Relaxed structures from a DFT study of interstitial H in amorphous Ga2O3

They can include metastable forms and reference structures, such as a clean host or a free molecule. Learned potentials proposed many of the starting structures, and made any amorphous part.

A periodic cell (Ga72HO108, charge -1), relaxed in HSE06:
181
Lattice="12.7443 0 0 0 12.7443 0 0 0 12.7443" pbc="T T T"
O 3.445 11.166 0.244
Ga 7.93 12.061 0.233
O 4.167 3.847 0.413
O 8.92 10.492 0.637
O 0.926 12.459 0.594
Ga 8.01 7.051 0.743
O 9.764 7.677 0.663
Ga 1.679 10.763 0.678
O 6.251 11.296 0.699
O 10.724 4.137 0.807
O 1.631 5.331 0.836
Ga 11.786 12.416 0.831
O 7.727 5.29 0.926
O 5.181 6.322 0.881
Ga 8.762 3.722 1.058
Ga 5.899 4.48 1.057
Ga 5.999 9.504 1.087
Ga 2.127 1.173 1.269
O 1.065 2.704 1.298
O 12.674 7.518 1.323
Ga 11.941 2.802 1.446
O 6.887 2.917 1.372
O 8.372 0.507 1.554
Ga 2.66 3.932 1.619
O 11.543 10.735 1.647
Ga 4.571 11.787 1.638
O 7.08 8.265 1.834
O 11.242 1.044 1.929
Ga 10.957 7.29 1.959
Ga 1.49 6.669 2.145
O 3.074 7.661 2.051
O 1.517 9.926 2.311
Ga 9.72 10.41 2.338
O 5.364 0.445 2.449
Ga 6.953 1.41 2.384
O 3.237 2.384 2.379
O 4.717 10.094 2.416
O 2.798 12.641 2.615
O 9.242 3.101 2.721
Ga 4.519 6.465 2.664
O 5.584 4.914 2.946
Ga 3.152 9.259 2.947
O 2.938 5.29 2.998
Ga 9.604 1.18 3.061
O 10.696 8.843 3.053
Ga 12.536 10.068 3.13
O 12.027 3.684 3.174
O 10.458 6.179 3.235
Ga 4.171 1.386 3.513
Ga 10.33 4.385 3.489
O 8.114 10.09 3.514
O 10.002 11.889 3.591
Ga 7.01 8.576 3.793
O 0.115 11.742 3.815
O 0.858 6.579 3.917
O 5.316 7.718 3.861
O 7.88 1.076 3.953
Ga 1.727 12.644 4.223
O 5.651 2.217 4.323
O 8.268 7.302 4.317
O 10.698 1.647 4.527
Ga 5.613 4.026 4.526
Ga 11.607 0.083 4.629
Ga 12.698 2.81 4.625
Ga 9.973 8.006 4.624
O 3.057 9.116 4.717
Ga 2.188 5.424 4.767
O 12.669 9.275 4.855
Ga 8.947 11.094 4.915
O 0.488 1.111 4.953
O 3.104 1.245 5.019
O 1.655 3.646 5.015
O 9.386 4.525 5.128
Ga 6.797 0.95 5.427
Ga 0.061 7.33 5.424
O 2.562 11.564 5.437
Ga 8.138 5.858 5.524
O 9.934 9.656 5.522
O 3.287 6.691 5.62
Ga 4.52 8.17 5.572
O 6.365 9.332 5.722
O 4.193 4.209 5.753
O 6.613 4.937 5.751
O 5.374 12.396 5.806
O 11.017 7.051 5.857
O 7.867 12.053 6.008
Ga 2.986 2.838 6.141
O 11.922 3.644 6.089
Ga 1.945 9.891 6.071
O 10.947 11.966 6.198
Ga 11.615 10.146 6.327
Ga 3.667 0.016 6.447
Ga 10.148 3.597 6.537
O 1.029 5.827 6.464
Ga 6.433 11.021 6.54
O 5.605 7.186 6.814
O 0.987 8.24 6.818
O 6.941 2.015 6.921
O 8.461 7.058 6.91
Ga 5.098 5.384 7.032
O 0.527 10.771 7.093
Ga 0.464 4.277 7.235
O 3.396 9.142 7.167
O 3.986 1.694 7.313
O 9.762 1.998 7.278
Ga 2.437 7.024 7.277
Ga 7.082 8.257 7.311
Ga 10.675 0.379 7.614
O 2.017 3.361 7.694
Ga 10.194 6.85 7.703
O 9.707 4.894 7.821
O 11.175 9.014 7.775
O 8.131 9.911 7.892
O 2.838 11.944 8.005
O 3.601 5.817 8.127
O 12.436 0.707 8.185
Ga 5.442 2.294 8.233
O 5.629 10.761 8.19
Ga 8.132 1.474 8.257
O 5.687 4.154 8.399
Ga 3.834 10.403 8.447
Ga 0.944 12.013 8.378
Ga 0.011 8.155 8.479
O 11.88 6.51 8.576
O 9.224 0.068 8.752
O 12.347 3.825 8.788
Ga 9.778 9.69 8.928
O 6.356 0.895 9.062
O 1.875 7.39 9.097
O 6.627 8.284 9.196
O 9.547 7.741 9.29
Ga 8.949 4.377 9.421
O 10.926 11.181 9.443
Ga 12.454 2.097 9.51
Ga 2.552 3.166 9.46
Ga 7.039 10.102 9.489
O 8.088 2.769 9.613
O 0.405 9.345 9.796
O 7.624 5.587 9.852
Ga 3.182 6.202 9.893
O 1.466 1.787 10.035
O 4.195 2.589 10.015
Ga 11.869 5.284 10.006
Ga 5.992 4.771 10.133
Ga 7.94 7.361 10.1
O 3.483 9.654 10.1
O 0.992 11.881 10.265
O 10.899 1.748 10.382
Ga 5.629 0.046 10.46
O 2.282 4.7 10.497
O 8.706 10.026 10.485
O 3.877 12.234 10.529
Ga 10.04 12.734 10.517
O 10.232 4.729 10.637
Ga 1.974 8.7 10.569
O 4.915 6.17 10.658
Ga 12.166 10.714 10.759
O 6.111 11.026 10.798
Ga 2.294 0.36 10.941
O 12.56 3.992 11.299
O 0.021 6.616 11.284
O 8.379 0.217 11.414
Ga 7.528 2.144 11.383
O 2.767 7.265 11.521
Ga 4.406 10.527 11.464
O 6.228 3.669 11.56
O 11.19 9.228 11.667
Ga 10.802 3.24 11.791
O 7.86 7.915 11.85
O 5.94 1.181 11.887
Ga 4.561 2.523 11.896
Ga 1.078 5.17 11.875
O 11.255 12.041 11.852
Ga 9.36 9.195 12.073
O 8.975 2.818 12.234
Ga 4.487 7.18 12.192
O 1.119 9.489 12.195
Ga 12.502 8.132 12.305
O 3.033 1.321 12.377
O 5.022 8.94 12.378
H 11.763 2.056 12.614

A periodic cell (Ga72HO108, charge +1), relaxed in r2SCAN:
181
Lattice="12.7443 0 0 0 12.7443 0 0 0 12.7443" pbc="T T T"
O 3.411 11.171 0.217
Ga 7.832 11.811 0.274
O 4.21 3.672 0.645
O 10.797 3.878 0.571
O 0.861 12.324 0.597
O 0.698 2.419 0.734
O 9.803 7.74 0.664
O 8.934 10.404 0.686
Ga 1.678 10.666 0.658
O 7.775 5.349 0.797
O 5.146 6.316 0.819
Ga 8.047 7.129 0.767
O 6.169 11.238 0.811
Ga 11.748 12.261 0.81
Ga 5.955 4.538 0.851
O 1.573 5.189 0.934
Ga 8.892 3.901 0.973
Ga 1.938 1.144 1.155
O 6.927 2.899 1.24
Ga 5.879 9.458 1.195
O 12.655 7.464 1.321
O 8.076 0.607 1.377
Ga 11.866 2.688 1.512
O 11.005 1.001 1.613
Ga 2.81 4.043 1.74
O 11.509 10.611 1.676
Ga 4.451 11.821 1.664
O 7.02 8.231 1.886
Ga 10.934 7.219 1.998
O 3.088 7.668 2.023
Ga 1.487 6.705 2.105
O 5.156 0.642 2.245
O 1.501 9.907 2.336
Ga 9.711 10.283 2.383
Ga 6.737 1.58 2.529
O 2.614 2.43 2.519
O 4.628 10.133 2.487
O 9.235 3.035 2.566
Ga 4.62 6.499 2.648
O 2.733 12.678 2.585
O 10.174 5.818 2.735
Ga 9.503 1.104 2.944
O 5.738 4.972 2.869
Ga 3.111 9.227 3.01
O 12.059 3.637 3.124
O 3.086 5.342 3.071
O 10.654 8.718 3.129
Ga 12.559 10.105 3.161
Ga 3.96 1.509 3.375
Ga 10.299 4.216 3.526
O 9.915 11.905 3.488
O 8.102 10.056 3.561
Ga 6.999 8.546 3.845
O 0.05 11.832 3.761
O 7.8 0.998 3.908
O 0.888 6.605 3.899
O 5.297 7.744 3.926
O 5.601 2.315 4.067
Ga 1.696 12.664 4.211
O 8.314 7.291 4.293
O 10.598 1.654 4.36
Ga 5.66 4.122 4.477
Ga 0.133 2.899 4.582
Ga 11.59 0.186 4.656
Ga 2.239 5.502 4.779
Ga 9.895 8.154 4.763
O 2.993 9.06 4.772
O 12.645 9.337 4.873
Ga 8.909 11.178 4.888
O 0.48 1.168 4.96
O 3.12 1.292 5.011
O 1.748 3.718 5.004
O 9.379 4.464 5.111
Ga 0.086 7.414 5.392
O 2.564 11.596 5.407
Ga 6.808 0.919 5.457
Ga 8.198 5.87 5.534
O 9.932 9.798 5.571
O 3.339 6.682 5.717
Ga 4.509 8.226 5.681
O 4.272 4.213 5.752
O 6.653 4.984 5.755
O 11.03 7.061 5.761
O 6.371 9.351 5.793
O 5.395 12.395 5.797
O 11.953 3.646 6.01
Ga 2.007 9.942 6.145
O 7.897 12.112 6.063
Ga 3.054 2.868 6.152
O 10.982 12.056 6.215
Ga 11.646 10.239 6.348
Ga 3.682 0.048 6.419
Ga 10.195 3.589 6.53
O 1 5.831 6.455
Ga 6.469 11.046 6.609
O 1.062 8.259 6.806
O 6.959 2.058 6.885
O 5.599 7.2 6.912
O 8.515 7.173 6.859
Ga 5.109 5.392 7.066
O 0.55 10.817 7.127
Ga 0.464 4.255 7.213
O 3.506 9.312 7.185
O 4.05 1.721 7.307
O 9.801 1.986 7.259
Ga 2.397 6.892 7.322
Ga 7.083 8.287 7.355
Ga 10.729 0.385 7.708
O 2.01 3.331 7.672
O 9.749 5.015 7.684
Ga 10.259 6.983 7.656
O 11.188 8.986 7.724
O 8.161 9.977 7.908
O 2.847 12.038 8.003
Ga 8.161 1.497 8.221
O 3.547 5.664 8.18
O 12.45 0.776 8.291
Ga 5.471 2.333 8.275
O 5.692 10.92 8.285
O 5.76 4.184 8.428
Ga 0.068 8.188 8.445
Ga 0.966 12.088 8.408
Ga 3.885 10.543 8.518
O 11.912 6.562 8.557
O 12.292 3.834 8.741
O 9.247 0.125 8.839
Ga 9.809 9.715 8.916
O 6.473 0.993 9.103
O 1.885 7.361 9.105
O 6.625 8.396 9.231
Ga 8.961 4.663 9.272
O 9.539 7.779 9.29
O 8.241 2.978 9.431
Ga 2.615 3.145 9.423
O 11 11.186 9.359
Ga 7.097 10.2 9.524
Ga 12.512 2.169 9.665
O 0.486 9.367 9.748
O 7.585 5.69 9.858
O 1.547 1.76 10.007
O 4.252 2.566 10.007
Ga 11.922 5.312 9.954
Ga 3.123 6.15 9.951
Ga 7.92 7.456 10.131
O 3.54 9.687 10.126
Ga 5.963 4.835 10.168
O 1.052 11.867 10.292
H 8.288 2.792 10.396
Ga 5.751 0.117 10.492
O 8.796 10.128 10.507
O 3.992 12.252 10.482
O 10.95 1.679 10.578
O 2.283 4.603 10.586
O 10.235 4.832 10.555
O 4.894 6.283 10.587
Ga 2.036 8.72 10.569
Ga 10.004 12.632 10.577
Ga 12.221 10.673 10.713
Ga 2.381 0.338 10.916
O 6.228 11.094 10.913
O 12.511 3.756 11.184
O 0.013 6.395 11.358
O 2.727 7.259 11.548
Ga 4.474 10.573 11.488
O 8.389 0.121 11.578
Ga 10.653 3.266 11.563
O 11.245 9.134 11.567
O 6.011 3.874 11.692
O 11.225 11.894 11.832
Ga 4.555 2.543 11.917
O 7.869 8.003 11.871
O 5.881 1.169 12.009
O 8.794 2.958 12.038
Ga 1.002 4.866 11.967
Ga 9.44 9.184 12.056
Ga 4.47 7.229 12.152
O 1.109 9.403 12.187
Ga 12.513 8.012 12.274
O 3.045 1.292 12.387
O 5.013 8.964 12.4
Ga 7.587 1.687 12.537

A periodic cell (Ga72HO108, charge +1), relaxed in HSE06:
181
Lattice="12.7443 0 0 0 12.7443 0 0 0 12.7443" pbc="T T T"
O 3.423 11.171 0.22
Ga 7.849 11.803 0.289
O 4.208 3.678 0.629
O 10.777 3.844 0.584
O 0.867 12.311 0.609
O 9.8 7.722 0.658
O 8.945 10.394 0.691
Ga 1.69 10.663 0.658
O 0.683 2.394 0.772
Ga 5.949 4.536 0.844
O 7.772 5.334 0.807
O 5.133 6.315 0.81
Ga 8.052 7.109 0.756
O 6.183 11.223 0.802
Ga 11.756 12.256 0.82
O 1.578 5.187 0.923
Ga 8.871 3.872 0.973
Ga 1.941 1.139 1.158
O 6.925 2.892 1.235
Ga 5.88 9.447 1.178
O 12.652 7.449 1.319
O 8.067 0.605 1.377
Ga 11.851 2.668 1.531
O 10.997 0.982 1.629
Ga 2.815 4.045 1.73
O 11.518 10.614 1.697
Ga 4.472 11.811 1.659
O 7.019 8.217 1.865
Ga 10.93 7.215 1.994
O 3.077 7.666 2.038
Ga 1.483 6.694 2.108
O 5.16 0.624 2.258
O 1.514 9.914 2.339
Ga 9.719 10.271 2.386
Ga 6.73 1.581 2.53
O 2.637 2.434 2.505
O 4.632 10.122 2.467
O 9.222 3.024 2.573
Ga 4.607 6.498 2.636
O 2.732 12.689 2.593
O 10.184 5.816 2.739
O 5.715 4.974 2.86
Ga 9.495 1.089 2.957
Ga 3.118 9.227 3.013
O 12.036 3.619 3.14
O 3.067 5.347 3.059
O 10.633 8.705 3.121
Ga 12.581 10.124 3.166
Ga 3.962 1.507 3.372
Ga 10.283 4.214 3.52
O 9.891 11.887 3.483
O 8.096 10.027 3.558
Ga 7.005 8.516 3.816
O 0.055 11.842 3.778
O 7.786 0.994 3.907
O 0.882 6.61 3.902
O 5.299 7.743 3.911
O 5.594 2.329 4.044
Ga 1.7 12.679 4.212
O 8.315 7.285 4.308
O 10.58 1.631 4.37
Ga 5.657 4.126 4.467
Ga 0.139 2.916 4.592
Ga 11.599 0.192 4.669
Ga 2.233 5.514 4.775
Ga 9.895 8.157 4.76
O 3.023 9.098 4.777
O 0.48 1.184 4.942
O 12.628 9.338 4.863
Ga 8.893 11.153 4.874
O 3.125 1.306 5.013
O 1.75 3.733 5.01
O 9.394 4.471 5.119
Ga 0.083 7.422 5.391
O 2.553 11.618 5.421
Ga 6.821 0.897 5.467
Ga 8.199 5.864 5.54
O 9.936 9.8 5.566
O 4.275 4.227 5.745
O 6.659 4.971 5.743
O 3.322 6.705 5.699
Ga 4.52 8.227 5.671
O 11.03 7.077 5.766
O 6.355 9.344 5.806
O 5.393 12.399 5.806
O 11.965 3.638 6.03
O 7.884 12.082 6.048
Ga 3.063 2.881 6.151
Ga 2.023 9.955 6.155
O 11.003 12.061 6.226
Ga 11.65 10.241 6.348
Ga 3.682 0.062 6.42
Ga 10.206 3.598 6.535
O 1 5.84 6.46
Ga 6.451 11.036 6.606
O 1.056 8.269 6.798
O 6.964 2.033 6.892
O 5.603 7.188 6.89
O 8.511 7.162 6.865
Ga 5.113 5.389 7.062
O 0.556 10.812 7.135
Ga 0.479 4.264 7.22
O 3.502 9.313 7.193
O 4.056 1.731 7.302
O 9.803 2 7.263
Ga 2.397 6.909 7.311
Ga 7.08 8.281 7.347
Ga 10.73 0.403 7.702
O 2.023 3.341 7.673
O 9.761 5.017 7.692
Ga 10.263 6.987 7.654
O 11.188 9.001 7.728
O 8.155 9.971 7.914
O 2.849 12.042 8.002
Ga 8.167 1.509 8.235
O 3.552 5.689 8.163
O 12.447 0.775 8.301
Ga 5.473 2.331 8.276
O 5.686 10.918 8.283
O 5.752 4.182 8.427
Ga 0.066 8.199 8.441
Ga 0.967 12.091 8.407
Ga 3.882 10.546 8.517
O 11.911 6.575 8.563
O 9.264 0.149 8.847
O 12.32 3.847 8.755
Ga 9.798 9.712 8.919
O 6.475 1.008 9.118
O 1.892 7.379 9.091
O 6.627 8.385 9.218
Ga 8.967 4.67 9.274
O 9.541 7.777 9.281
O 8.249 2.987 9.439
Ga 2.612 3.15 9.426
O 10.974 11.18 9.387
Ga 7.087 10.188 9.521
Ga 12.513 2.177 9.668
O 0.47 9.355 9.768
O 7.589 5.692 9.851
Ga 3.126 6.161 9.931
O 1.543 1.768 10.007
O 4.244 2.571 10.009
Ga 11.923 5.322 9.957
Ga 7.925 7.458 10.12
O 3.525 9.705 10.127
Ga 5.968 4.838 10.164
O 1.048 11.87 10.286
H 8.299 2.806 10.403
Ga 5.742 0.117 10.489
O 8.775 10.089 10.509
O 3.985 12.261 10.487
O 10.961 1.691 10.587
O 2.279 4.62 10.567
O 10.241 4.829 10.553
O 4.893 6.278 10.577
Ga 2.034 8.722 10.565
Ga 10.018 12.644 10.585
Ga 12.21 10.674 10.716
Ga 2.376 0.345 10.911
O 6.212 11.094 10.894
O 12.512 3.776 11.199
O 0.016 6.412 11.352
O 2.736 7.262 11.528
Ga 4.471 10.575 11.483
O 8.403 0.106 11.591
Ga 10.658 3.274 11.569
O 11.246 9.143 11.593
O 6.005 3.881 11.687
O 11.24 11.907 11.839
Ga 4.557 2.543 11.91
O 7.878 7.977 11.865
O 5.883 1.172 12
O 8.788 2.944 12.032
Ga 1.011 4.893 11.952
Ga 4.475 7.226 12.135
Ga 9.437 9.17 12.059
O 1.125 9.393 12.196
Ga 12.519 8.021 12.28
O 3.034 1.295 12.383
O 5.012 8.961 12.388
Ga 7.588 1.672 12.534

A periodic cell (Ga72HO108, charge +1), relaxed in r2SCAN:
181
Lattice="12.7443 0 0 0 12.7443 0 0 0 12.7443" pbc="T T T"
O 3.38 11.159 0.212
Ga 7.806 12.094 0.312
O 4.271 3.779 0.516
O 0.839 12.338 0.495
O 8.876 10.54 0.649
Ga 1.636 10.677 0.645
O 10.793 3.934 0.717
Ga 8.03 7.127 0.726
O 9.789 7.737 0.663
O 6.153 11.316 0.727
Ga 11.706 12.33 0.733
O 0.597 2.331 0.891
O 1.648 5.24 0.905
O 7.791 5.348 0.859
O 5.173 6.328 0.866
Ga 5.986 4.556 1.036
Ga 8.735 3.709 1.066
Ga 5.934 9.528 1.145
Ga 1.94 1.128 1.189
O 12.664 7.45 1.281
O 6.923 2.989 1.401
O 8.211 0.548 1.618
O 11.482 10.693 1.628
Ga 4.465 11.84 1.617
O 11.009 0.992 1.698
Ga 11.765 2.709 1.698
Ga 2.895 4.09 1.695
O 7.049 8.279 1.842
Ga 10.953 7.292 1.978
O 3.08 7.695 2.013
Ga 1.497 6.704 2.129
O 5.164 0.644 2.245
O 1.461 9.916 2.316
O 2.727 2.462 2.43
O 4.649 10.161 2.446
Ga 9.671 10.404 2.352
Ga 6.805 1.512 2.461
O 2.694 12.694 2.58
O 9.307 3.104 2.699
Ga 4.586 6.546 2.675
O 5.679 5.003 2.939
Ga 9.492 1.102 3.037
Ga 3.107 9.28 2.964
O 3.066 5.363 3.061
O 10.671 8.832 3.072
Ga 12.497 10.114 3.132
O 10.401 6.117 3.168
O 12.05 3.694 3.266
Ga 3.976 1.507 3.388
O 8.075 10.109 3.528
Ga 10.31 4.367 3.587
O 9.946 11.9 3.591
Ga 7.004 8.591 3.813
O 0.043 11.815 3.783
O 0.887 6.591 3.903
O 5.308 7.786 3.891
O 7.798 1.133 3.991
O 5.551 2.277 4.15
Ga 1.669 12.679 4.227
O 8.265 7.313 4.331
O 10.64 1.652 4.434
Ga 5.614 4.072 4.499
Ga 9.95 8.053 4.649
Ga 11.564 0.133 4.692
Ga 0.036 2.864 4.729
O 3.018 9.109 4.728
Ga 2.227 5.461 4.793
O 12.64 9.316 4.849
Ga 8.904 11.12 4.936
O 0.452 1.131 5.046
O 3.074 1.285 4.995
O 1.703 3.684 4.997
O 9.392 4.512 5.204
Ga 0.07 7.375 5.385
O 2.538 11.595 5.413
Ga 6.756 0.956 5.463
Ga 8.136 5.869 5.533
O 9.906 9.694 5.542
Ga 4.514 8.227 5.626
O 4.208 4.233 5.748
O 3.323 6.713 5.652
O 6.626 4.933 5.76
O 11.023 7.037 5.796
O 6.363 9.351 5.759
O 5.345 12.411 5.774
O 7.846 12.082 6.05
Ga 3.006 2.864 6.146
Ga 1.971 9.928 6.09
O 11.95 3.606 6.222
O 10.931 11.999 6.247
Ga 11.614 10.196 6.307
Ga 3.643 0.051 6.417
O 1.032 5.831 6.464
Ga 6.393 11.051 6.538
Ga 10.152 3.571 6.608
O 1.048 8.259 6.773
O 6.926 2.04 6.932
O 8.471 7.059 6.934
O 5.614 7.198 6.851
Ga 5.124 5.387 7.039
O 0.528 10.785 7.118
O 3.452 9.23 7.168
O 4.01 1.717 7.299
O 9.78 1.958 7.336
Ga 0.473 4.33 7.343
Ga 2.438 6.976 7.285
Ga 7.085 8.27 7.328
Ga 10.22 6.904 7.648
O 2.012 3.351 7.691
O 11.183 8.967 7.688
Ga 10.696 0.325 7.755
O 9.797 4.908 7.886
O 8.168 9.908 7.906
O 2.842 11.999 8.002
O 3.599 5.753 8.13
O 5.657 10.831 8.223
O 12.436 0.76 8.273
Ga 8.135 1.483 8.271
Ga 5.444 2.311 8.271
O 5.736 4.174 8.413
Ga 0.058 8.226 8.393
Ga 0.958 12.07 8.374
O 11.92 6.577 8.469
Ga 3.849 10.473 8.483
O 9.178 0.035 8.81
Ga 9.815 9.649 8.858
O 12.529 3.953 9.024
O 6.393 0.926 9.109
O 1.884 7.358 9.091
O 6.66 8.326 9.228
O 9.583 7.768 9.315
O 10.986 11.124 9.289
Ga 2.593 3.136 9.438
Ga 8.988 4.402 9.459
Ga 7.058 10.153 9.475
O 8.132 2.794 9.62
Ga 12.508 2.114 9.655
O 0.434 9.323 9.774
Ga 11.848 5.475 9.917
O 7.672 5.598 9.931
Ga 3.207 6.171 9.888
O 1.543 1.734 10.011
O 4.235 2.577 10.012
Ga 6.014 4.786 10.146
Ga 7.961 7.376 10.114
O 3.512 9.628 10.102
O 1.015 11.847 10.265
Ga 5.673 0.027 10.488
O 2.338 4.653 10.527
O 8.832 10.282 10.491
O 3.915 12.205 10.512
Ga 9.701 12.174 10.523
O 11.022 1.832 10.611
O 4.942 6.204 10.647
Ga 2.004 8.672 10.556
O 10.331 4.807 10.664
Ga 12.201 10.704 10.678
O 6.151 11.003 10.84
Ga 2.328 0.313 10.952
O 12.732 6.454 11.294
Ga 7.505 2.134 11.362
O 8.268 0.191 11.464
O 2.734 7.197 11.533
Ga 4.418 10.514 11.479
O 0.043 3.633 11.632
O 6.211 3.676 11.572
O 11.203 9.179 11.583
Ga 10.711 3.269 11.719
O 7.903 8.042 11.828
O 11.145 11.913 11.76
O 5.926 1.175 11.922
Ga 4.568 2.502 11.91
Ga 1.154 5.109 11.894
Ga 9.402 9.265 12.095
O 8.914 2.879 12.198
Ga 4.472 7.195 12.186
O 1.129 9.369 12.183
Ga 12.477 8.07 12.271
O 3.014 1.317 12.396
H 0.351 2.994 12.393
O 4.999 8.942 12.409

A periodic cell (Ga72HO108, charge +1), relaxed in HSE06:
181
Lattice="12.7443 0 0 0 12.7443 0 0 0 12.7443" pbc="T T T"
O 3.388 11.159 0.215
Ga 7.812 12.095 0.321
O 4.288 3.785 0.51
O 0.835 12.322 0.5
Ga 1.644 10.674 0.645
O 10.775 3.898 0.718
Ga 8.038 7.116 0.717
O 9.787 7.734 0.67
O 8.884 10.54 0.654
O 6.165 11.301 0.729
Ga 11.705 12.314 0.733
O 0.571 2.308 0.885
O 1.668 5.252 0.9
O 7.78 5.343 0.852
O 5.149 6.331 0.872
Ga 8.715 3.691 1.057
Ga 5.981 4.57 1.072
Ga 5.929 9.517 1.141
Ga 1.93 1.132 1.181
O 12.656 7.441 1.284
O 6.906 2.996 1.408
O 8.181 0.555 1.626
O 11.485 10.685 1.642
Ga 4.487 11.832 1.604
O 10.992 0.965 1.699
Ga 11.745 2.676 1.697
Ga 2.913 4.104 1.687
O 7.045 8.263 1.826
Ga 10.945 7.283 1.984
O 3.065 7.7 2.044
Ga 1.489 6.705 2.13
O 5.144 0.635 2.251
O 1.469 9.928 2.322
O 2.724 2.478 2.406
O 4.644 10.156 2.432
Ga 9.675 10.387 2.353
Ga 6.773 1.523 2.473
O 2.667 12.72 2.589
O 9.285 3.093 2.691
Ga 4.574 6.559 2.679
O 5.678 5.029 2.95
Ga 9.46 1.086 3.034
Ga 3.107 9.289 2.978
O 3.069 5.366 3.062
O 10.396 6.086 3.144
O 10.654 8.817 3.074
Ga 12.505 10.122 3.137
O 12.028 3.661 3.264
Ga 3.95 1.513 3.378
O 8.069 10.076 3.526
Ga 10.295 4.346 3.574
O 9.919 11.88 3.582
Ga 7.013 8.557 3.791
O 0.03 11.808 3.809
O 0.887 6.593 3.907
O 5.309 7.794 3.89
O 7.763 1.121 3.992
O 5.528 2.3 4.107
Ga 1.653 12.686 4.223
O 8.275 7.305 4.342
O 10.587 1.628 4.431
Ga 5.617 4.078 4.497
Ga 11.55 0.144 4.684
Ga 0.068 2.894 4.722
Ga 9.948 8.069 4.662
O 3.044 9.143 4.743
Ga 2.231 5.481 4.79
O 12.62 9.307 4.843
Ga 8.886 11.098 4.92
O 0.435 1.152 4.995
O 3.071 1.305 5.001
O 1.72 3.707 5.006
O 9.405 4.507 5.205
Ga 0.072 7.387 5.386
O 2.521 11.62 5.421
Ga 6.768 0.92 5.481
Ga 8.149 5.858 5.538
O 9.907 9.704 5.546
O 3.313 6.735 5.649
Ga 4.526 8.234 5.634
O 4.22 4.248 5.749
O 6.639 4.924 5.756
O 11.026 7.046 5.794
O 6.353 9.341 5.783
O 5.341 12.405 5.787
O 7.835 12.051 6.04
Ga 1.997 9.944 6.113
Ga 3.027 2.878 6.151
O 11.969 3.599 6.223
Ga 11.625 10.204 6.303
O 10.958 12.007 6.25
Ga 3.64 0.065 6.411
O 1.031 5.837 6.472
Ga 6.379 11.037 6.546
Ga 10.17 3.573 6.604
O 5.62 7.186 6.845
O 1.054 8.266 6.77
O 6.928 2.004 6.945
O 8.478 7.055 6.932
Ga 5.133 5.382 7.042
O 0.539 10.777 7.129
O 3.465 9.254 7.178
O 4.025 1.723 7.295
O 9.791 1.966 7.334
Ga 0.489 4.328 7.341
Ga 2.433 6.973 7.283
Ga 7.088 8.261 7.327
Ga 10.229 6.905 7.644
Ga 10.702 0.337 7.746
O 2.026 3.354 7.692
O 11.189 8.978 7.682
O 9.814 4.911 7.88
O 8.163 9.901 7.914
O 2.842 12.008 7.998
O 3.606 5.766 8.125
O 5.66 10.844 8.237
O 12.438 0.758 8.279
Ga 8.152 1.492 8.278
Ga 5.447 2.305 8.285
O 5.734 4.168 8.412
Ga 0.061 8.24 8.388
Ga 0.96 12.073 8.375
O 11.92 6.594 8.481
Ga 3.853 10.493 8.495
O 9.198 0.049 8.814
Ga 9.811 9.645 8.85
O 12.546 3.961 9.023
O 1.896 7.37 9.084
O 6.411 0.957 9.154
O 6.667 8.32 9.224
O 9.585 7.772 9.302
O 10.973 11.108 9.299
Ga 2.589 3.141 9.444
Ga 9.002 4.412 9.452
Ga 7.055 10.145 9.479
O 8.157 2.805 9.61
Ga 12.51 2.121 9.652
O 0.427 9.312 9.79
Ga 11.862 5.481 9.918
O 7.681 5.601 9.919
Ga 3.213 6.176 9.881
O 1.539 1.741 10.011
O 4.223 2.569 10.012
Ga 6.027 4.788 10.137
Ga 7.972 7.377 10.106
O 3.501 9.644 10.105
O 1.013 11.849 10.261
Ga 5.671 0.025 10.499
O 2.339 4.664 10.521
O 8.825 10.273 10.493
O 3.915 12.207 10.513
Ga 9.691 12.152 10.523
O 11.037 1.851 10.615
O 4.947 6.195 10.644
Ga 2.006 8.672 10.555
O 10.343 4.809 10.655
Ga 12.195 10.703 10.675
O 6.141 11 10.836
Ga 2.33 0.321 10.943
Ga 7.498 2.13 11.337
O 12.743 6.458 11.297
O 8.271 0.18 11.47
O 6.211 3.651 11.531
O 2.751 7.202 11.517
Ga 4.416 10.511 11.48
O 0.048 3.652 11.648
O 11.207 9.179 11.601
Ga 10.699 3.272 11.716
O 7.924 8.028 11.821
O 11.144 11.909 11.757
O 5.926 1.17 11.928
Ga 4.579 2.503 11.906
Ga 1.163 5.116 11.894
Ga 9.406 9.262 12.099
O 8.898 2.88 12.184
Ga 4.481 7.19 12.175
O 1.142 9.356 12.194
Ga 12.484 8.071 12.276
O 3.006 1.318 12.391
H 0.341 3.009 12.399
O 5.001 8.937 12.404
